Relaxed crystal structures

Pu2PTe (R-3m), relaxed in PBE:
{"group": "R-3m", "cell": {"a": 4.189, "c": 42.73}, "sites": [["Pu", "3a", 0, 0, 0], ["Pu", "3b", 0, 0, 0.5], ["Pu", "6c", 0, 0, 0.2391], ["P", "6c", 0, 0, 0.129], ["Te", "6c", 0, 0, 0.3794]]}

PuP (Fm-3m), relaxed in r2SCAN:
{"group": "Fm-3m", "cell": {"a": 5.725}, "sites": [["Pu", "4a", 0, 0, 0], ["P", "4b", 0.5, 0.5, 0.5]]}
